Relaxed structures: Hf3AlC2

One point defect at a time was put into Hf3AlC2: Hf vacancy (6-fold site); Hf vacancy (3-fold site). The perfect cell has 36 atoms. Its lattice was held, and the atoms relaxed.

A neutral Hf vacancy (6-fold site) in Hf3AlC2 (P63/mmc), 36-atom cell, relaxed in r2SCAN (VASP):
{"group": "P-31m", "cell": {"a": 5.675, "c": 19.598}, "sites": [["Al", "2e", 0, 0, 0.2516], ["Al", "4h", "1/3", "2/3", 0.2499], ["C", "6k", 0, 0.3333, 0.4297], ["C", "6k", 0, 0.3568, 0.0739], ["Hf", "1b", 0, 0, 0.5], ["Hf", "2c", "1/3", "2/3", 0], ["Hf", "2d", "1/3", "2/3", 0.5], ["Hf", "6k", 0, 0.3206, 0.8719], ["Hf", "6k", 0, 0.3336, 0.6304]]}

A neutral Hf vacancy (6-fold site) in Hf3AlC2 (P63/mmc), 36-atom cell, relaxed in PBEsol (VASP):
{"group": "P-31m", "cell": {"a": 5.646, "c": 19.523}, "sites": [["Al", "2e", 0, 0, 0.2515], ["Al", "4h", "1/3", "2/3", 0.2497], ["C", "6k", 0, 0.3333, 0.5701], ["C", "6k", 0, 0.3551, 0.9265], ["Hf", "1b", 0, 0, 0.5], ["Hf", "2c", "1/3", "2/3", 0], ["Hf", "2d", "1/3", "2/3", 0.5], ["Hf", "6k", 0, 0.3202, 0.1278], ["Hf", "6k", 0, 0.3335, 0.37]]}

A neutral Hf vacancy (3-fold site) in Hf3AlC2 (P63/mmc), 36-atom cell, relaxed in r2SCAN (VASP):
{"group": "P31m", "cell": {"a": 5.675, "c": 19.598}, "sites": [["Al", "3c", 0, 0.5457, 0.7479], ["Al", "3c", 0, 0.6703, 0.2503], ["C", "1a", 0, 0, 0.071], ["C", "1a", 0, 0, 0.4281], ["C", "2b", "1/3", "2/3", 0.0736], ["C", "2b", "1/3", "2/3", 0.4276], ["C", "3c", 0, 0.3287, 0.5679], ["C", "3c", 0, 0.3562, 0.9346], ["Hf", "1a", 0, 0, 0.6337], ["Hf", "2b", "1/3", "2/3", 0.6259], ["Hf", "2b", "1/3", "2/3", 0.8734], ["Hf", "3c", 0, 0.3334, 0.3681], ["Hf", "3c", 0, 0.335, 0.1321], ["Hf", "3c", 0, 0.6679, 0.4983], ["Hf", "3c", 0, 0.6749, 0.9997]]}

A neutral Hf vacancy (3-fold site) in Hf3AlC2 (P63/mmc), 36-atom cell, relaxed in PBEsol (VASP):
{"group": "P31m", "cell": {"a": 5.646, "c": 19.523}, "sites": [["Al", "3c", 0, 0.3312, 0.25], ["Al", "3c", 0, 0.3394, 0.75], ["C", "1a", 0, 0, 0.0692], ["C", "1a", 0, 0, 0.4292], ["C", "2b", "1/3", "2/3", 0.0713], ["C", "2b", "1/3", "2/3", 0.4291], ["C", "3c", 0, 0.6457, 0.9317], ["C", "3c", 0, 0.6667, 0.5695], ["Hf", "1a", 0, 0, 0.63], ["Hf", "2b", "1/3", "2/3", 0.6293], ["Hf", "2b", "1/3", "2/3", 0.8718], ["Hf", "3c", 0, 0.326, 0.9989], ["Hf", "3c", 0, 0.3331, 0.4995], ["Hf", "3c", 0, 0.665, 0.1308], ["Hf", "3c", 0, 0.6667, 0.3693]]}
